Relaxed structures: amorphous SiO2/HfO2 with an oxide layer of 75% Lu and 25% Y

Each slab has the added oxide between SiO2 below and HfO2 above. Learned potentials melted, quenched and relaxed it. DFT then relaxed only its middle, for up to 12 steps.

A slab (Hf24Lu6O108Si24Y2), relaxed in r2SCAN:
164
Lattice="10.5 0 0 0 10.5 0 0 0 29" pbc="T T F"
O 7.79 6.24 5.378
O 4.939 6.402 5.43
O 10.41 6.859 5.369
O 6.233 4.165 5.604
O 9.533 4.225 5.709
O 0.733 9.463 5.74
O 2.525 7.428 5.753
O 2.498 0.951 5.919
Si 6.339 5.727 5.934
O 10.414 1.648 6.025
O 7.831 2.153 6
Si 9.263 5.832 5.961
Si 0.988 7.881 6.089
O 5.089 1.95 6.162
Si 1.001 0.464 6.367
Si 9.294 2.764 6.434
Si 6.422 2.822 6.471
Si 3.802 6.824 6.545
Si 3.625 1.691 6.83
O 2.949 3.075 7.317
O 6.349 5.993 7.54
O 4.55 7.909 7.511
O 3.467 5.588 7.579
O 9.305 6.053 7.585
O 0.857 7.606 7.691
O 1.061 4.887 7.928
O 0.977 0.293 7.972
O 7.126 8.416 8.015
O 3.947 0.714 8.064
O 9.174 3.035 8.058
O 6.599 3.22 8.058
Si 2.572 4.368 8.191
Si 5.906 7.375 8.246
Si 0.24 6.236 8.321
O 9.079 9.995 8.704
O 6.504 0.295 8.808
Si 7.905 3.385 9.035
Si 7.565 9.588 9.034
Si 0.122 10.266 9.238
Si 4.959 0.52 9.355
O 2.556 4.344 9.837
O 5.598 7.123 9.796
O 7.638 4.732 9.929
O 0.42 6.229 9.951
O 0.689 8.969 9.964
O 4.606 9.592 10.108
O 8.443 2.402 10.258
O 0.273 0.932 10.371
O 4.877 1.711 10.411
O 7.149 9.05 10.566
Si 1.39 5.095 10.735
Si 5.588 8.456 10.765
O 0.25 3.967 11.126
Si 9.45 2.999 11.379
Si 7.236 4.858 11.518
Lu 0.998 8.067 11.713
O 2.115 6.109 11.761
Si 0.792 0.96 11.929
O 5.717 4.482 11.908
O 2.234 1.565 12.041
O 7.631 6.33 12.061
O 4.981 7.889 12.115
Lu 4.146 2.292 12.285
O 8.371 3.875 12.297
O 9.953 1.888 12.462
Lu 4.327 5.924 12.725
O 9.748 7.828 12.735
O 0.632 10.07 12.773
O 3.194 4.057 13.208
Si 8.466 7.024 13.251
O 7.509 8.258 13.835
O 4.695 1.124 13.978
O 1.014 2.835 14.411
Y 9.124 3.305 14.446
O 8.904 5.98 14.405
Y 9.537 9.895 14.414
Si 2.129 4.046 14.459
O 5.645 6.362 14.467
O 4.971 8.964 14.536
O 1.509 5.567 14.589
Si 6.147 7.882 14.739
O 8.343 1.319 15.074
Si 4.742 10.481 15.092
O 7.142 3.748 15.498
O 2.985 3.552 15.76
Hf 0.025 6.286 15.785
O 10.111 8.279 15.762
Lu 1.846 1.582 16.035
O 10.054 4.309 16.032
O 3.385 10.436 16.02
O 6.013 0.15 16.131
O 0.168 0.271 16.096
O 6.801 7.866 16.231
Hf 7.001 2.034 16.455
Lu 6.843 5.612 16.576
O 8.998 6.11 17.373
O 5.173 2.63 17.455
O 4.932 5.486 17.5
O 1.243 5.623 17.517
O 1.57 8.198 17.648
O 1.24 2.903 17.735
O 8.487 2.968 17.716
Lu 3.299 4.245 17.74
O 4.837 8.088 17.709
Hf 10.455 9.474 17.657
Hf 6.539 9.311 17.834
Hf 10.128 4.334 18.037
O 8.537 8.834 17.959
Hf 3.279 9.319 17.969
O 1.927 0.306 18.166
O 7.156 0.756 18.299
O 4.787 10.428 18.761
O 6.924 5.951 18.927
O 10.059 0.561 19.011
Hf 5.122 1.808 19.233
Hf 5.009 6.694 19.175
Hf 8.575 7.096 19.207
Hf 1.291 1.735 19.338
Hf 8.488 1.808 19.343
Hf 1.469 6.841 19.273
O 3.19 5.706 19.419
O 3.262 2.685 19.585
O 10.182 5.737 19.576
O 6.675 8.347 19.698
O 10.381 8.299 19.678
O 10.189 3.038 19.787
O 3.137 8.298 19.751
O 6.743 2.847 19.863
O 1.485 1.811 21.413
O 4.983 1.81 21.413
O 8.483 1.811 21.414
O 1.482 7.061 21.414
O 4.984 7.061 21.416
O 8.483 7.061 21.416
O 1.487 4.336 21.606
O 4.983 4.336 21.609
O 8.484 4.334 21.612
O 1.485 9.586 21.609
O 4.986 9.585 21.608
O 8.483 9.585 21.613
Hf 3.235 3.222 21.898
Hf 6.733 3.222 21.898
Hf 10.235 3.222 21.897
Hf 3.234 8.473 21.898
Hf 6.734 8.472 21.902
Hf 10.234 8.471 21.9
Hf 1.486 0.558 22.996
Hf 4.985 0.557 22.996
Hf 8.484 0.557 22.998
Hf 1.486 5.806 22.996
Hf 4.984 5.807 22.998
Hf 8.485 5.806 22.998
O 3.234 1.85 23.369
O 6.73 1.849 23.368
O 10.235 1.848 23.367
O 3.235 4.659 23.425
O 6.733 4.66 23.422
O 10.237 4.657 23.422
O 3.23 7.1 23.368
O 6.734 7.099 23.373
O 10.234 7.096 23.371
O 3.236 9.91 23.422
O 6.733 9.909 23.427
O 10.235 9.909 23.423

A slab (Hf24Lu6O108Si24Y2), relaxed in r2SCAN:
164
Lattice="10.5 0 0 0 10.5 0 0 0 29" pbc="T T F"
O 7.074 5.351 5.235
O 8.519 3.264 5.306
O 4.987 6.878 5.395
O 9.658 9.838 5.427
O 0.181 1.954 5.575
O 0.359 4.674 5.587
O 10.15 7.222 5.598
O 5.812 2.971 5.673
O 3.707 4.437 5.71
O 2.232 6.563 5.665
O 7.643 7.976 5.676
Si 7.146 3.866 5.904
Si 6.57 6.749 5.886
Si 9.993 3.36 5.998
Si 3.713 6.039 6.058
Si 9.18 8.419 6.103
Si 0.029 0.477 6.226
Si 0.732 6.16 6.167
O 3.584 1.677 6.318
Si 4.358 3.107 6.407
O 1.559 10.446 6.435
Si 2.772 0.63 7.277
O 7.267 3.893 7.528
O 6.54 6.491 7.474
O 9.819 3.483 7.609
O 9.779 0.637 7.671
O 3.912 6.239 7.662
O 9.44 8.628 7.721
O 0.684 6.24 7.797
O 3.672 9.899 7.878
O 4.418 3.445 7.977
O 2.139 1.494 8.505
Si 8.556 4.02 8.483
Si 5.299 6.483 8.486
Si 9.726 9.904 8.747
O 8.817 5.601 8.806
O 6 0.038 8.922
Si 10.424 5.788 9.125
O 5.145 7.974 9.127
Si 4.737 9.58 9.11
Si 4.48 3.925 9.492
O 5.38 5.285 9.582
O 0.476 4.435 9.811
O 0.384 9.391 9.828
O 8.667 10.423 9.767
O 8.23 3.426 10.012
O 3.01 4.075 10.055
Lu 7.146 1.16 10.163
O 0.116 6.879 10.271
Y 2.091 0.474 10.376
O 5.256 2.823 10.493
O 3.95 10.004 10.462
Si 1.615 3.897 10.851
Si 10.229 8.272 10.91
O 1.359 2.345 11.299
O 8.697 8.24 11.378
Si 8.283 4.211 11.588
O 7.902 5.811 11.666
O 7.469 0.659 12.136
Si 5.461 3.17 12.107
O 1.698 4.77 12.2
O 0.642 8.375 12.202
O 7.043 3.411 12.288
O 9.617 3.886 12.42
Si 8.078 7.217 12.505
O 4.52 4.328 12.582
O 2.317 10.069 12.803
O 5.268 1.779 13.011
O 6.761 7.805 13.233
Si 0.866 9.542 13.343
Si 6.647 0.882 13.432
Lu 0.365 2.39 13.398
O 10.391 0.298 13.472
Lu 0.552 6.02 13.589
O 9.128 7.041 13.704
O 2.643 2.288 13.906
Lu 3.693 0.511 14.009
Hf 3.075 4.313 14.009
O 5.79 10.094 13.989
O 2.542 6.266 14.245
O 1.054 4.089 14.624
Si 6.138 8.549 14.563
O 0.868 8.564 14.63
O 7.355 1.553 14.708
O 4.801 7.875 15.012
O 9.641 2.685 15.445
Lu 2.756 7.857 15.592
O 4.069 4.169 15.719
O 10.429 6.022 15.747
O 7.215 8.899 15.789
O 3.28 10.034 15.807
Si 8.109 2.379 15.878
Y 9.458 7.953 15.851
O 7.367 3.77 16.24
Hf 0.182 4.25 16.431
O 8.173 1.406 17.226
O 2.744 6.636 17.308
O 0.734 8.238 17.255
Hf 3.726 4.939 17.446
O 5.48 0.97 17.517
O 8.54 6.671 17.474
O 1.888 0.96 17.613
O 1.768 4.038 17.619
O 5.61 5.825 17.698
O 9.073 9.458 17.714
Hf 7.035 9.972 17.695
Hf 3.7 10.388 17.706
Hf 7.494 4.993 17.84
O 5.142 8.899 17.917
O 9.381 3.834 18.076
Hf 0.554 9.989 18.239
O 4.039 3.498 18.838
O 2.522 9.189 18.782
Hf 1.784 7.327 19.04
Hf 8.737 2.219 19.098
Lu 2.054 2.455 19.079
O 7.038 3.454 19.144
Hf 5.541 7.309 19.124
Hf 5.466 2.161 19.181
Hf 9.03 7.689 19.193
O 7.191 8.656 19.229
O 0.016 1.228 19.457
O 7.187 0.861 19.563
O 3.751 1.01 19.589
O 7.262 6.175 19.648
O 0.12 6.255 19.569
O 3.678 6.416 19.615
O 0.156 8.833 19.767
O 1.908 2.154 21.259
O 5.413 2.151 21.258
O 8.911 2.154 21.262
O 1.908 7.405 21.26
O 5.413 7.402 21.256
O 8.914 7.402 21.256
O 5.411 4.874 21.448
O 1.911 4.876 21.455
O 8.912 4.874 21.457
O 1.91 10.127 21.457
O 5.412 10.123 21.451
O 8.91 10.126 21.452
Hf 0.159 0.741 21.744
Hf 3.662 0.739 21.741
Hf 7.161 0.741 21.742
Hf 0.162 5.991 21.744
Hf 3.661 5.99 21.74
Hf 7.162 5.989 21.738
Hf 1.911 3.403 22.844
Hf 5.411 3.403 22.841
Hf 8.91 3.403 22.848
Hf 1.91 8.653 22.845
Hf 5.412 8.652 22.841
Hf 8.91 8.652 22.842
O 0.161 2.108 23.219
O 3.66 2.107 23.213
O 7.161 2.108 23.218
O 0.159 7.358 23.218
O 3.663 7.356 23.214
O 7.162 7.358 23.211
O 3.662 4.549 23.267
O 0.162 4.551 23.271
O 7.157 4.551 23.268
O 0.158 9.801 23.269
O 3.662 9.798 23.268
O 7.16 9.8 23.269

A slab (Hf24Lu6O108Si24Y2), relaxed in r2SCAN:
164
Lattice="10.5 0 0 0 10.5 0 0 0 29" pbc="T T F"
O 1.726 0.815 5.2
O 8.563 4.352 5.253
O 8.873 7.211 5.333
O 9.904 9.843 5.321
O 4.494 1.259 5.399
O 7.326 1.817 5.524
O 9.898 2.016 5.558
O 2.766 3.223 5.581
O 5.592 3.574 5.805
Si 0.227 0.651 5.862
Si 2.967 1.622 5.892
Si 8.563 2.838 5.939
Si 8.208 5.837 5.909
O 6.58 5.995 5.862
Si 5.797 2.002 6.066
O 1.761 5.754 6.086
Si 9.53 8.482 6.149
Si 2.728 4.519 6.535
Si 5.654 4.928 6.67
O 0.451 7.987 6.702
O 4.114 5.325 6.796
Si 1.43 6.865 7.237
O 8.553 8.902 7.362
O 0.432 0.506 7.478
O 2.876 1.287 7.486
O 8.64 5.703 7.48
O 5.712 1.647 7.637
O 8.455 3.114 7.553
O 2.188 3.916 7.95
O 2.737 7.598 7.867
O 6.353 4.644 8.117
Si 7.969 4.474 8.327
Si 1.719 0.686 8.461
O 0.811 6.047 8.489
O 4.3 9.775 8.473
Si 5.421 0.451 8.684
O 6.681 10.021 8.78
Si 3.141 8.743 8.935
Si 8.082 9.222 8.859
O 1.88 9.71 9.146
Si 1.65 4.843 9.21
O 1.271 1.597 9.682
O 7.691 7.813 9.672
O 9.141 10.021 9.726
O 8.156 4.326 9.893
O 3.052 5.413 9.903
O 5.28 1.405 9.974
O 0.609 4.259 10.286
O 3.47 7.999 10.354
O 5.565 6.497 10.518
Si 3.899 6.495 10.754
Lu 10.333 0.738 10.872
Si 6.894 7.472 11.024
Lu 6.593 4.497 11.162
O 3.43 0.616 11.476
Si 4.801 1.495 11.494
O 4.796 3.122 11.845
O 6.543 8.819 11.841
Si 0.434 3.876 11.877
O 7.534 6.37 12.038
O 10.094 2.492 12.167
O 1.994 3.663 12.276
O 3.812 6.04 12.313
O 5.923 0.79 12.428
O 8.487 0.056 12.719
O 1.015 0.226 12.672
Si 2.631 0.195 12.829
O 10.294 5.042 12.795
Si 6.944 10.09 12.809
O 7.469 3.834 12.948
Hf 3.552 4.215 13.229
O 3.11 9.264 13.399
O 3.307 1.416 13.752
Lu 8.653 5.658 13.848
Lu 9.826 1.07 14.018
Si 6.769 3.314 14.312
O 6.571 9.616 14.349
O 5.22 3.811 14.483
Hf 3.3 7.749 14.637
O 7.024 1.823 14.79
O 3.4 5.692 14.803
O 2.177 3.451 14.863
O 1.352 7.123 15.089
Si 2.688 1.925 15.164
O 5.505 7.347 15.184
O 1.408 0.967 15.321
O 7.504 4.402 15.333
O 8.143 7.542 15.29
Si 6.75 8.41 15.463
O 9.757 9.945 15.621
Hf 1.659 5.207 15.906
O 10.023 5.229 15.949
O 9.621 2.264 16.119
O 3.867 1.846 16.262
Y 5.305 5.365 16.257
Lu 5.96 0.962 16.435
Y 10.183 7.851 16.387
O 3.365 8.488 16.375
Hf 0.178 0.668 16.886
O 6.568 9.297 16.868
Hf 8.687 3.899 17.031
O 3.291 4.421 17.044
O 7.266 2.412 17.558
O 1.033 9.305 17.646
O 7.177 5.277 17.66
O 1.472 6.26 17.663
O 1.536 2.078 17.811
Hf 3.441 2.88 18.239
O 4.745 6.522 18.196
Hf 3.197 7.808 18.223
O 4.921 1.374 18.428
O 10.014 4.107 18.725
O 9.902 0.633 18.839
O 9.881 7.549 18.916
O 4.154 9.145 19.107
O 4.948 3.877 19.186
Lu 6.185 9.21 19.258
Hf 6.402 2.293 19.411
Hf 6.207 5.613 19.381
Hf 0.458 5.981 19.356
Hf 0.536 2.345 19.509
Hf 0.409 9.446 19.517
O 2.037 3.728 19.82
O 7.179 0.49 19.934
O 7.049 7.385 19.912
O 1.85 7.528 19.886
O 1.669 0.492 19.991
O 7.392 4.002 19.997
O 0.728 2.215 21.558
O 5.978 2.215 21.564
O 0.726 5.716 21.559
O 5.975 5.717 21.564
O 0.725 9.214 21.559
O 5.974 9.216 21.565
O 3.256 2.216 21.758
O 8.505 2.216 21.761
O 3.254 5.715 21.758
O 8.503 5.718 21.762
O 3.253 9.216 21.759
O 8.502 9.216 21.762
Hf 2.142 0.466 22.042
Hf 7.391 0.467 22.05
Hf 2.143 3.964 22.043
Hf 7.393 3.966 22.048
Hf 2.141 7.465 22.043
Hf 7.389 7.467 22.051
Hf 4.728 2.214 23.148
Hf 9.98 2.215 23.146
Hf 4.726 5.714 23.148
Hf 9.979 5.716 23.145
Hf 4.725 9.215 23.149
Hf 9.979 9.215 23.146
O 0.773 0.466 23.514
O 6.022 0.465 23.521
O 0.774 3.963 23.513
O 6.023 3.965 23.518
O 0.774 7.466 23.516
O 6.021 7.465 23.523
O 3.581 0.466 23.571
O 8.833 0.467 23.574
O 3.582 3.965 23.572
O 8.835 3.968 23.573
O 3.581 7.465 23.57
O 8.834 7.467 23.575

A slab (Hf24Lu6O108Si24Y2), relaxed in r2SCAN:
164
Lattice="10.5 0 0 0 10.5 0 0 0 29" pbc="T T F"
O 9.453 1.031 5.234
O 2.692 1.472 5.246
O 0.976 9.902 5.226
O 9.105 8.671 5.433
O 3.424 9.337 5.419
O 3.265 4.152 5.469
O 4.354 6.725 5.492
O 8.498 3.562 5.615
Si 9.963 10.041 5.745
Si 2.359 10.477 5.841
O 0.69 3.065 5.864
O 5.934 4.643 5.904
Si 9.647 2.476 6.029
Si 2.338 2.895 5.996
O 8.193 6.123 5.959
Si 4.397 5.188 6.107
Si 4.208 8.184 6.239
Si 7.524 4.675 6.344
O 5.645 8.907 6.517
Si 8.807 7.499 6.566
O 10.143 7.243 7.429
O 9.979 10.101 7.367
O 2.252 0.192 7.473
O 9.347 2.107 7.592
O 2.799 2.696 7.553
O 3.351 7.867 7.592
O 7.481 0.161 7.719
O 3.961 5.355 7.675
O 7.769 8.031 7.673
Si 6.704 9.219 7.702
O 7.533 4.379 7.93
Si 9.003 0.622 8.149
Si 2.952 1.328 8.418
Si 3.072 6.487 8.427
O 1.5 6.109 8.561
O 4.458 0.77 8.681
Si 10.491 6.473 8.808
O 9.818 5.006 8.9
O 6.022 9.275 9.197
Si 8.286 4.685 9.329
O 9.015 0.528 9.732
O 2.101 1.484 9.78
O 3.681 6.723 9.904
Si 5.017 10.312 9.938
O 7.764 5.986 10.132
O 8.197 3.333 10.19
O 10.344 7.314 10.157
O 4.098 9.214 10.783
O 5.496 0.856 11.112
Si 3.847 7.666 11.178
Si 9.222 0.276 11.287
Si 1.66 1.445 11.336
Lu 8.839 7.104 11.474
O 0.196 0.828 11.599
Y 6.894 2.625 11.555
O 8.785 9.246 11.666
O 3.998 4.521 11.769
O 1.71 3.026 11.877
O 5.045 6.967 12.09
O 2.516 7.574 12.123
O 2.659 0.591 12.196
O 6.608 4.673 12.248
O 8.182 1.032 12.3
Si 5.234 5.399 12.474
Si 2.756 3.944 12.651
Lu 4.378 0.769 13.187
O 0.192 7.019 13.302
O 2.061 5.21 13.41
Si 1.831 6.852 13.38
Lu 7.614 9.68 13.488
O 3.547 3.005 13.801
O 8.232 7.528 13.759
O 5.526 9.6 13.805
O 5.974 2.386 13.965
O 4.93 5.123 14.121
Si 4.956 3.545 14.543
Si 9.681 7.616 14.474
O 9.923 9.251 14.51
O 2.422 7.365 14.791
O 3.223 0.499 15.089
O 8.315 0.562 15.117
Y 4.188 8.993 15.523
Si 9.612 10.291 15.725
O 9.999 7.029 15.921
Lu 6.753 1.676 16.025
O 2.053 3.586 16.04
O 0.408 0.675 16.129
O 5.142 3.429 16.137
Lu 2.861 5.614 16.123
Hf 2.273 1.714 16.335
O 5.563 0.104 16.409
O 4.601 7.031 16.381
O 9.187 9.549 17.114
O 1.348 5.747 17.81
O 3.761 1.825 17.883
Hf 10.333 7.13 17.916
O 3.686 9.137 17.865
O 9.092 1.911 17.966
O 3.82 5.238 18.041
O 9.19 5.403 18.041
O 6.381 1.965 18.129
O 1.233 1.822 18.171
O 6.361 5.365 18.171
O 6.263 8.812 18.229
O 0.952 8.912 18.171
Lu 10.355 3.669 18.308
Hf 5.131 7.06 18.281
Hf 5.074 0.087 18.391
Hf 10.37 0.232 18.386
Hf 5.104 3.659 18.411
O 8.907 7.453 19.349
Hf 7.807 1.947 19.626
Hf 7.823 5.436 19.577
Hf 2.445 5.46 19.621
Hf 2.433 8.901 19.571
O 8.871 0.062 19.726
Hf 2.574 1.89 19.703
O 3.661 7.197 19.681
Hf 7.616 8.913 19.697
O 3.635 0.155 19.901
O 3.713 3.578 19.87
O 8.885 3.656 19.878
O 1.179 3.756 20.014
O 1.105 0.167 20.093
O 6.359 0.202 20.063
O 6.388 3.644 20.057
O 1.139 7.091 20.056
O 6.46 7.105 20.123
O 2.293 1.913 21.746
O 7.544 1.912 21.748
O 2.293 5.407 21.744
O 7.542 5.409 21.749
O 2.291 8.912 21.742
O 7.54 8.91 21.747
O 5.015 1.908 21.936
O 10.265 1.915 21.942
O 5.014 5.405 21.941
O 10.263 5.411 21.94
O 5.013 8.906 21.938
O 10.263 8.912 21.942
Hf 0.879 0.163 22.228
Hf 6.13 0.158 22.229
Hf 0.882 3.663 22.23
Hf 6.132 3.657 22.229
Hf 0.877 7.161 22.226
Hf 6.128 7.157 22.23
Hf 3.547 1.907 23.33
Hf 8.796 1.912 23.333
Hf 3.544 5.404 23.33
Hf 8.795 5.409 23.333
Hf 3.542 8.906 23.327
Hf 8.792 8.91 23.332
O 2.249 0.158 23.701
O 7.498 0.161 23.704
O 2.252 3.661 23.706
O 7.501 3.66 23.706
O 2.248 7.162 23.697
O 7.497 7.163 23.704
O 4.691 0.157 23.751
O 9.94 0.162 23.754
O 4.694 3.653 23.755
O 9.944 3.663 23.759
O 4.689 7.155 23.753
O 9.94 7.159 23.755

A slab (Hf24Lu6O108Si24Y2), relaxed in r2SCAN:
164
Lattice="10.5 0 0 0 10.5 0 0 0 29" pbc="T T F"
O 9.097 1.572 5.184
O 8.231 4.339 5.273
O 7.171 6.848 5.274
O 8.261 9.441 5.33
O 0.413 10.182 5.574
Si 9.341 0.075 5.835
O 5.529 4.785 5.945
O 3.192 10.084 5.925
Si 8.939 3.014 5.976
Si 7.1 5.345 5.955
Si 7.196 8.347 5.962
O 5.653 8.899 5.98
O 5.599 0.946 6.159
O 2.897 3.779 6.398
O 10.487 3.394 6.487
Si 4.717 10.113 6.545
Si 1.708 10.411 6.557
O 1.726 1.472 6.996
O 7.702 2.66 7
Si 4.393 4.19 7.003
Si 1.526 3.075 7.061
Si 6.295 1.896 7.297
O 9.164 0.213 7.453
O 7.541 5.536 7.514
O 7.702 8.119 7.492
O 5.116 2.912 7.699
O 1.435 9.415 7.814
O 4.138 5.215 8.236
O 4.487 10.1 8.154
O 6.744 0.899 8.488
Si 7.386 6.855 8.458
O 1.603 3.578 8.594
Si 8.28 0.438 8.774
O 5.848 6.997 8.957
O 9.065 1.705 9.409
Si 1.461 9.152 9.394
Si 4.925 5.794 9.562
O 8.408 6.662 9.667
O 0.736 7.761 9.686
Si 4.213 10.057 9.717
O 8.141 9.808 9.921
O 2.977 9.029 9.953
O 3.563 0.987 10.134
Si 1.368 3.871 10.16
O 0.629 10.283 10.226
O 5.839 4.692 10.342
O 1.37 5.437 10.397
O 5.546 9.632 10.492
O 3.976 6.524 10.629
Si 9.142 2.441 10.816
O 10.424 3.416 10.758
Si 0.841 6.817 10.985
O 2.543 3.196 11.062
Si 7.048 9.548 11.122
O 7.731 3.068 11.199
Si 8.365 6.797 11.283
Si 3.098 1.722 11.504
Si 6.718 4.273 11.684
O 9.916 6.831 11.735
O 7.459 8.071 11.666
Si 0.366 0.164 11.772
O 9.645 1.308 11.933
O 7.733 5.519 12.016
Si 3.647 7.124 12.101
O 1.937 7.307 12.107
O 1.685 1.079 12.189
O 7.039 0.043 12.372
O 4.232 1.582 12.582
O 4.329 8.453 12.615
O 10.454 9.588 12.841
O 5.884 3.914 12.97
O 3.665 5.91 13.178
O 0.69 4.747 13.522
Lu 4.928 10.319 13.498
Lu 0.678 2.623 13.659
O 8.98 3.125 13.927
Y 8.241 0.983 14.044
Hf 1.814 6.307 14.209
Lu 4.449 4.256 14.477
O 2.567 2.921 14.556
Hf 9.442 4.936 14.705
O 10.383 6.826 14.73
O 2.132 8.207 14.882
Lu 0.061 8.887 14.861
O 6.363 0.243 14.973
O 3.404 0.15 15.067
O 0.013 1.19 15.098
O 7.862 5.902 15.343
O 2.916 5.514 15.611
O 8.779 9.967 15.654
Hf 3.004 1.782 16.102
O 5.499 5.566 16.133
O 4.642 2.829 16.177
O 10.262 4.121 16.256
Hf 2.976 9.194 16.491
O 4.677 8.175 16.584
Si 7.001 6.007 16.682
Lu 6.838 9.695 16.737
O 0.913 9.603 16.825
Hf 10.1 0.544 17.01
Hf 3.864 6.288 17.168
O 7.198 7.464 17.406
O 1.454 1.791 17.561
O 3.458 0.301 17.74
O 7.337 4.751 17.727
O 6.612 1.105 17.883
O 2.149 4.623 17.925
O 2.515 7.668 17.869
Y 5.707 3.121 18.02
Hf 0.407 3.621 18.043
O 8.718 10.01 18.203
O 9.477 2.013 18.384
O 4.616 5.25 18.718
O 10.096 7.729 19.076
O 9.93 4.802 19.229
O 4.051 2.616 19.339
Hf 7.897 0.98 19.402
Hf 2.618 1.171 19.403
Lu 8.107 8.113 19.419
Hf 1.391 7.967 19.48
Hf 3.05 4.463 19.676
Hf 8.092 4.663 19.656
O 1.579 2.867 20
O 7.096 2.885 19.952
O 1.696 9.935 20.015
O 7.173 6.308 20.112
O 6.995 9.839 20.115
O 1.916 6.181 20.159
O 2.995 1.063 21.729
O 8.247 1.071 21.735
O 2.997 4.567 21.73
O 8.247 4.561 21.735
O 2.997 8.065 21.734
O 8.246 8.066 21.735
O 0.468 1.065 21.924
O 5.719 1.067 21.925
O 0.47 4.567 21.927
O 5.72 4.565 21.928
O 0.468 8.066 21.928
O 5.72 8.065 21.929
Hf 1.584 2.816 22.211
Hf 6.837 2.816 22.221
Hf 1.585 6.317 22.216
Hf 6.834 6.314 22.218
Hf 1.584 9.816 22.215
Hf 6.834 9.817 22.216
Hf 4.248 1.064 23.314
Hf 9.5 1.065 23.319
Hf 4.247 4.563 23.317
Hf 9.5 4.564 23.32
Hf 4.249 8.064 23.318
Hf 9.499 8.065 23.318
O 0.148 2.814 23.739
O 2.954 2.816 23.684
O 5.395 2.813 23.743
O 8.205 2.818 23.698
O 0.146 6.315 23.742
O 2.954 6.316 23.691
O 5.395 6.314 23.742
O 8.205 6.317 23.691
O 0.146 9.816 23.742
O 2.954 9.819 23.689
O 5.395 9.815 23.74
O 8.204 9.819 23.689

A slab (Hf24Lu6O108Si24Y2), relaxed in r2SCAN:
164
Lattice="10.5 0 0 0 10.5 0 0 0 29" pbc="T T F"
O 8.244 7.063 5.243
O 8.393 4.509 5.253
O 7.973 9.884 5.328
O 0.347 5.81 5.465
O 7.394 2.097 5.596
O 5.726 4.216 5.728
O 3.001 4.612 5.757
Si 9.213 5.822 5.78
O 9.852 1.128 5.931
Si 7.237 3.66 6.032
Si 8.248 0.815 6.104
Si 8.273 8.459 6.085
O 0.649 3.451 6.175
Si 1.443 4.853 6.268
O 4.195 2.248 6.364
Si 4.308 3.884 6.452
O 9.821 8.393 6.521
Si 0.405 1.994 6.812
O 1.873 1.411 7.062
O 1.326 9.439 7.331
O 9.158 5.789 7.407
Si 3.43 1.327 7.452
O 7.431 8.527 7.5
O 7.485 3.846 7.645
O 3.8 10.243 7.557
O 7.784 0.582 7.658
O 1.698 5.361 7.798
Si 0.031 8.687 7.924
O 4.382 4.26 8.056
O 3.086 7.684 8.119
O 10.147 2.132 8.207
Si 2.68 9.255 8.179
Si 8.338 4.94 8.503
Si 7.905 9.722 8.539
Si 1.965 6.646 8.738
O 0.535 7.417 8.794
O 3.798 1.893 8.924
O 9.495 9.501 8.868
Si 4.462 3.292 9.371
O 9.275 4.15 9.548
O 7.498 5.859 9.55
Si 10.242 2.851 9.653
O 2.518 9.701 9.712
O 1.228 3.511 9.81
O 6.996 9.82 9.864
O 5.863 3.012 10.131
O 2.19 6.074 10.219
O 3.644 4.053 10.538
Si 2.104 4.509 10.673
O 9.95 1.88 10.858
Si 7.304 6.09 11.143
O 6.797 7.606 11.251
Si 2.344 9.819 11.31
Si 7.036 9.182 11.35
O 0.768 9.417 11.483
Si 6.141 3.383 11.707
O 6.146 5.079 11.718
O 8.533 9.575 11.921
O 2.753 0.71 11.959
O 3.321 8.669 12.002
O 7.448 2.7 12.229
O 1.819 4.518 12.247
O 8.528 5.928 12.185
O 5.818 9.691 12.311
Si 10.07 9.203 12.505
Lu 9.088 1.543 12.691
O 4.9 3.176 12.739
Si 4.557 8.843 13.043
O 10.137 7.722 13.099
Y 4.154 5.265 13.203
O 5.04 7.381 13.543
Lu 3.762 1.469 13.614
Si 9.105 6.552 13.59
O 10.137 10.24 13.726
O 10.223 2.743 14.016
Hf 1.082 4.339 14.095
O 9.997 5.481 14.345
O 4.168 9.723 14.357
O 2.801 3.223 14.545
O 2.483 5.818 14.481
O 8.084 7.297 14.598
O 8.125 1.196 14.793
O 5.542 1.677 15.087
O 2.477 0.855 15.242
O 5.28 5.271 15.252
Lu 6.151 7.558 15.483
O 6.948 9.591 15.539
Si 6.778 0.695 15.592
Y 9.494 9.365 15.65
Hf 9.306 2.575 15.838
O 7.817 3.838 15.759
Hf 5.938 3.555 16.088
O 0.674 3.588 16.224
Hf 3.107 9.784 16.329
Lu 3.296 5.808 16.367
O 1.241 8.958 16.356
Hf 2.341 2.465 16.461
O 4.03 7.776 16.521
O 9.787 0.749 16.832
O 3.965 3.602 16.883
O 6.893 1.28 17.119
O 1.362 6.176 17.13
O 9.451 8.007 17.518
O 4.82 9.973 17.611
O 2.542 0.853 17.661
O 6.417 7.447 17.734
O 9.239 3.07 17.983
O 6.091 4.064 18.096
Hf 0.906 7.87 18.063
Lu 0.38 4.636 18.249
O 2.167 3.493 18.527
Hf 4.543 7.968 18.591
O 8.783 5.586 18.727
O 2.639 8.811 18.73
Hf 9.246 0.964 18.757
O 4.12 5.935 18.8
Hf 6.126 0.404 18.923
Hf 8.028 7.501 18.874
Hf 4.045 3.902 18.977
O 7.932 9.778 19.002
Hf 7.776 3.881 19.151
O 0.195 9.704 19.345
O 7.559 1.887 19.433
O 4.831 2.057 19.521
Lu 2.094 0.362 19.567
O 0.772 6.359 19.601
O 0.321 1.794 19.757
O 5.418 9.165 19.957
O 6.876 6.595 20.54
O 9.18 7.647 20.76
O 8.798 3.662 20.99
O 3.617 3.979 21.136
O 6.248 0.597 21.244
Hf 10.042 9.509 21.21
O 3.634 0.6 21.295
O 8.955 0.702 21.273
O 6.145 4.044 21.254
O 3.684 7.449 21.26
O 0.863 4.072 21.478
Hf 0.193 6.068 21.461
Hf 5.124 2.326 21.631
Hf 10.292 2.27 21.738
Hf 5.23 5.859 21.661
O 0.934 0.413 21.803
O 0.956 8.017 22.008
Hf 5.031 9.538 21.974
Hf 7.805 7.28 22.333
O 5.83 7.807 22.463
Hf 7.717 3.972 22.656
O 9.109 5.705 22.669
Hf 7.584 0.659 22.809
Hf 2.41 4.075 22.781
O 8.544 9.18 22.771
Hf 2.51 0.795 22.942
Hf 2.651 7.421 22.918
O 6.478 2.411 23.139
O 3.757 2.396 23.171
O 6.679 5.646 23.159
O 3.835 5.687 23.18
O 1.381 5.83 23.222
O 8.953 2.329 23.291
O 1.28 2.405 23.343
O 3.211 9.376 23.366
O 5.968 10.216 23.549
